Relaxed point defects in Y3IrO6 (R-3)

Each is one defect in a periodic cell, named by the atoms that it adds and removes. Nearby atoms may have rearranged, and its site needn't be the most stable one. Unless it was free, the lattice is the bulk crystal's, which may come from another functional.

One interstitial Be atom (BeIr6O36Y18, charge +2), loosely relaxed in r2SCAN:
61
Lattice="4.8345 -8.3737 0 -4.8345 -8.3737 0 0 0 -9.9957" pbc="T T T"
Ir -0.001 -0.019 -9.866
O 1.716 -11.638 -9.422
O -0.502 -9.471 -9.39
O -1.202 -12.645 -9.272
O 3.056 -8.113 -8.903
O -3.737 -6.982 -8.881
Y 0.883 -7.777 -8.527
Y -2.379 -5.245 -8.512
Y 1.507 -3.763 -8.469
O 0.531 -1.461 -8.395
Ir -0.006 -11.211 -8.314
Y 3.082 -10.335 -8.343
Y -2.282 -8.761 -8.339
Y -0.836 -14.504 -8.055
O -1.099 -7.03 -7.681
O 1.76 -5.829 -7.702
O -0.705 -3.939 -7.741
O 0.653 -12.94 -7.285
O -1.841 -10.814 -7.347
O 1.192 -9.726 -7.333
Be 0.36 -1.049 -6.853
Ir -0.012 -5.594 -6.657
O 3.841 -9.81 -6.144
O -3.193 -8.808 -6.139
O -0.683 -14.988 -5.896
O 0.645 -7.228 -5.562
O -1.76 -5.367 -5.569
O 1.109 -4.177 -5.644
Y -2.306 -10.852 -5.177
Y 1.485 -9.311 -5.186
Y 0.85 -13.418 -5.138
Ir 4.799 -8.337 -4.897
Y -1.531 -7.464 -4.804
Y -0.834 -3.387 -4.809
Y 2.328 -5.975 -4.732
O -1.106 -12.582 -4.38
O 1.804 -11.41 -4.402
O -0.656 -9.513 -4.387
O 2.965 -8.102 -3.971
O -3.624 -6.988 -3.961
O 0.674 -1.748 -4.022
Ir 0.019 -11.191 -3.344
O -1.157 -7.048 -2.672
O -0.603 -3.846 -2.681
O 1.9 -5.918 -2.579
O 0.671 -12.883 -2.323
O -1.748 -10.946 -2.287
O 1.155 -9.803 -2.301
Y 0.852 -2.246 -1.884
Y 2.502 -8.03 -1.801
Y -3.284 -6.59 -1.802
Ir 0.027 -5.595 -1.649
Y 2.377 -11.64 -1.534
Y -0.777 -8.967 -1.521
Y -1.486 -13.031 -1.426
O -0.595 -15.196 -1.075
O 3.743 -9.902 -0.835
O -2.989 -8.72 -0.825
O 0.667 -7.346 -0.675
O -1.825 -5.324 -0.676
O 1.186 -4.09 -0.632

One interstitial Be atom (BeIr6O36Y18), loosely relaxed in r2SCAN:
61
Lattice="4.8345 -8.3737 0 -4.8345 -8.3737 0 0 0 -9.9957" pbc="T T T"
O -1.157 -12.771 -9.338
O 1.865 -11.502 -9.305
O -0.651 -9.451 -9.309
O 3.078 -8.107 -9.047
O -3.763 -6.962 -9.03
O 0.639 -1.628 -8.904
Y 1.524 -3.781 -8.586
Y 0.833 -7.845 -8.506
Y -2.382 -5.197 -8.479
Ir 0 -11.227 -8.376
Y 3.349 -10.225 -8.165
Y -2.502 -8.779 -8.168
Y -0.83 -14.603 -7.99
O -0.643 -3.926 -7.788
O -1.144 -7.029 -7.735
O 1.793 -5.877 -7.748
O -1.857 -10.892 -7.437
O 1.205 -9.776 -7.401
O 0.614 -12.964 -7.333
Ir -0.004 -5.605 -6.757
O 3.775 -9.812 -6.012
O -3.115 -8.765 -6.016
O -0.659 -15.082 -5.817
O 0.615 -7.272 -5.724
O -1.764 -5.332 -5.729
O 1.095 -4.207 -5.706
Y -2.3 -10.848 -5.296
Y 1.489 -9.366 -5.27
Be 0.268 -0.76 -5.266
Y 0.824 -13.342 -5.175
Y -1.526 -7.469 -4.879
Y -0.845 -3.403 -4.857
Y 2.23 -5.975 -4.77
O -0.655 -9.551 -4.458
O -1.133 -12.533 -4.42
O 1.793 -11.415 -4.397
O 0.714 -1.875 -4.144
O 2.57 -8.093 -3.956
O -3.314 -6.632 -3.955
Ir -0.387 -15.673 -3.822
Ir 0.014 -11.181 -3.328
O -1.045 -7.114 -2.681
O -0.64 -3.872 -2.711
O 1.842 -5.871 -2.598
O -1.726 -10.962 -2.253
O 0.69 -12.793 -2.186
O 1.082 -9.862 -2.153
Y 0.861 -2.257 -1.981
Y 2.355 -8.039 -1.813
Y -3.1 -6.492 -1.817
Ir 0.026 -5.586 -1.659
O -0.486 -15.379 -1.596
Y -1.465 -13.059 -1.513
Y 2.414 -11.576 -1.449
Y -0.843 -8.993 -1.449
O 3.764 -9.821 -1.129
O -3.029 -8.672 -1.111
O 1.202 -4.096 -0.724
O 0.609 -7.324 -0.62
O -1.766 -5.242 -0.599
Ir -4.806 -8.417 -0.121

One interstitial Be atom (BeIr6O36Y18, charge -2), loosely relaxed in r2SCAN:
61
Lattice="4.8345 -8.3737 0 -4.8345 -8.3737 0 0 0 -9.9957" pbc="T T T"
Ir -4.823 -8.382 -9.93
O -1.212 -12.517 -9.401
O 1.874 -11.508 -9.329
O -0.621 -9.417 -9.31
O 3.091 -8.165 -8.88
O -3.722 -7.014 -8.863
O 0.673 -1.666 -8.911
Y 1.502 -3.727 -8.635
Y 0.879 -7.859 -8.529
Y -2.34 -5.243 -8.538
Ir 0.03 -11.18 -8.38
Y -0.873 -14.439 -8.269
Y 3.351 -10.271 -8.164
Y -2.461 -8.797 -8.159
O 1.699 -5.837 -7.981
O -1.113 -7.054 -7.769
O -0.642 -3.961 -7.819
O 0.714 -12.917 -7.438
O -1.828 -10.891 -7.426
O 1.261 -9.785 -7.39
Ir 0.013 -5.633 -6.794
O -0.876 -14.712 -6.17
O 3.809 -9.92 -6.012
O -3.082 -8.815 -6.012
O 0.651 -7.307 -5.763
O -1.732 -5.398 -5.717
O 1.131 -4.263 -5.729
Y 0.727 -13.468 -5.27
Y -2.273 -10.903 -5.297
Y 1.5 -9.432 -5.262
Be 0.286 -0.836 -5.269
Y -1.508 -7.487 -4.854
Y -0.836 -3.489 -4.853
Y 2.313 -6.071 -4.793
O -0.637 -9.56 -4.47
O 1.762 -11.502 -4.43
O -1.117 -12.554 -4.348
O 0.757 -1.988 -4.171
O 2.603 -8.204 -3.971
O -3.307 -6.665 -3.987
Ir -0.296 -15.916 -3.832
Ir 0.02 -11.172 -3.311
O -1.095 -7.101 -2.672
O -0.658 -3.835 -2.693
O 1.835 -5.882 -2.622
O -1.737 -10.856 -2.26
O 0.644 -12.782 -2.167
O 1.117 -9.837 -2.144
Y 0.832 -2.119 -1.993
Y 2.561 -8.003 -1.822
Y -3.362 -6.574 -1.836
Ir 0.01 -5.585 -1.677
Y -1.53 -13.004 -1.545
Y 2.395 -11.596 -1.462
Y -0.794 -8.925 -1.448
O 3.75 -9.832 -0.952
O -3.011 -8.64 -0.935
O -0.702 -14.991 -0.773
O 1.16 -4.038 -0.778
O 0.681 -7.318 -0.659
O -1.848 -5.311 -0.68

One interstitial Be atom (BeIr6O36Y18, charge -1, atomic moments summing to 1 μB), loosely relaxed in r2SCAN:
61
Lattice="4.8345 -8.3737 0 -4.8345 -8.3737 0 0 0 -9.9957" pbc="T T T"
Ir -4.827 -8.382 -9.949
O -1.21 -12.532 -9.392
O 1.874 -11.502 -9.337
O -0.63 -9.419 -9.319
O 3.063 -8.163 -8.928
O -3.717 -6.999 -8.904
O 0.664 -1.67 -8.924
Y 1.5 -3.734 -8.627
Y 0.856 -7.863 -8.516
Y -2.327 -5.239 -8.545
Ir 0.028 -11.178 -8.384
Y -0.874 -14.453 -8.264
Y 3.343 -10.271 -8.175
Y -2.467 -8.798 -8.173
O 1.69 -5.846 -7.949
O -0.641 -3.966 -7.792
O -1.122 -7.055 -7.735
O 0.722 -12.914 -7.455
O -1.829 -10.891 -7.429
O 1.252 -9.782 -7.374
Ir 0.009 -5.636 -6.761
O -0.851 -14.694 -6.151
O 3.804 -9.911 -6.02
O -3.072 -8.818 -6.018
O 0.661 -7.303 -5.713
O -1.753 -5.4 -5.69
O 1.145 -4.262 -5.718
Y 0.765 -13.414 -5.322
Y -2.243 -10.902 -5.297
Y 1.519 -9.412 -5.258
Be 0.316 -0.881 -5.325
Y -1.513 -7.485 -4.854
Y -0.828 -3.491 -4.857
Y 2.32 -6.02 -4.813
O -0.624 -9.553 -4.467
O 1.77 -11.483 -4.433
O -1.089 -12.576 -4.346
O 0.764 -1.992 -4.184
O -3.413 -6.698 -3.976
O 2.676 -8.199 -3.922
Ir -0.266 -16.057 -3.787
Ir 0.024 -11.171 -3.315
O -1.14 -7.081 -2.681
O -0.657 -3.831 -2.699
O 1.852 -5.895 -2.635
O -1.74 -10.863 -2.274
O 0.651 -12.786 -2.177
O 1.106 -9.814 -2.164
Y 0.836 -2.151 -1.986
Y -3.333 -6.534 -1.787
Y 2.492 -7.988 -1.746
Ir 0.009 -5.58 -1.694
Y -1.526 -12.996 -1.534
Y 2.392 -11.574 -1.471
Y -0.819 -8.925 -1.458
O 3.749 -9.821 -0.976
O -3.023 -8.639 -0.952
O -0.697 -15.003 -0.819
O 1.164 -4.059 -0.776
O -1.825 -5.289 -0.684
O 0.637 -7.309 -0.648

One interstitial Be atom (BeIr6O36Y18, charge +1, atomic moments summing to 1 μB), loosely relaxed in r2SCAN:
61
Lattice="4.8345 -8.3737 0 -4.8345 -8.3737 0 0 0 -9.9957" pbc="T T T"
O 1.758 -11.62 -9.43
O -0.525 -9.472 -9.389
O -1.205 -12.624 -9.274
O 3.042 -8.13 -9.016
O -3.733 -6.989 -8.982
Y -2.382 -5.253 -8.555
Y 0.874 -7.812 -8.539
Y 3.169 -10.319 -8.381
Y -2.345 -8.78 -8.358
Y 1.526 -3.768 -8.432
Ir 0.023 -11.21 -8.323
O 0.617 -1.669 -8.162
Y -0.834 -14.537 -8.145
O -0.722 -3.992 -7.761
O -1.111 -7.049 -7.696
O 1.765 -5.871 -7.709
O 1.248 -9.737 -7.355
O 0.655 -12.969 -7.327
O -1.765 -10.82 -7.316
Ir -0.015 -5.618 -6.672
Be 0.397 -1.146 -6.748
O 3.805 -9.8 -6.094
O -3.161 -8.776 -6.091
O -0.679 -14.994 -5.942
O 1.114 -4.173 -5.678
O 0.654 -7.245 -5.578
O -1.763 -5.372 -5.587
Y 0.845 -13.416 -5.178
Y -2.284 -10.843 -5.169
Y 1.517 -9.311 -5.201
Ir 4.797 -8.317 -4.891
Y -1.532 -7.46 -4.809
Y 2.332 -5.975 -4.767
Y -0.837 -3.404 -4.825
O -1.098 -12.585 -4.398
O 1.809 -11.417 -4.423
O -0.638 -9.493 -4.426
O 2.965 -8.074 -3.966
O -3.632 -6.957 -3.971
O 0.662 -1.747 -4.039
Ir 0.026 -11.167 -3.378
O -1.17 -7.023 -2.687
O -0.608 -3.848 -2.709
O 1.841 -5.872 -2.634
O -1.756 -10.887 -2.362
O 0.66 -12.833 -2.338
O 1.155 -9.782 -2.323
Y 0.839 -2.221 -1.895
Y 2.524 -7.963 -1.778
Y -3.364 -6.578 -1.793
Ir 0.004 -5.576 -1.662
Y 2.372 -11.629 -1.555
Y -1.53 -12.968 -1.459
Y -0.777 -8.934 -1.537
O -0.698 -14.961 -1.148
O 3.727 -9.949 -0.874
O -2.945 -8.728 -0.873
O 0.656 -7.327 -0.682
O -1.861 -5.323 -0.711
O 1.164 -4.054 -0.627
Ir 0.014 -0.056 -0.004
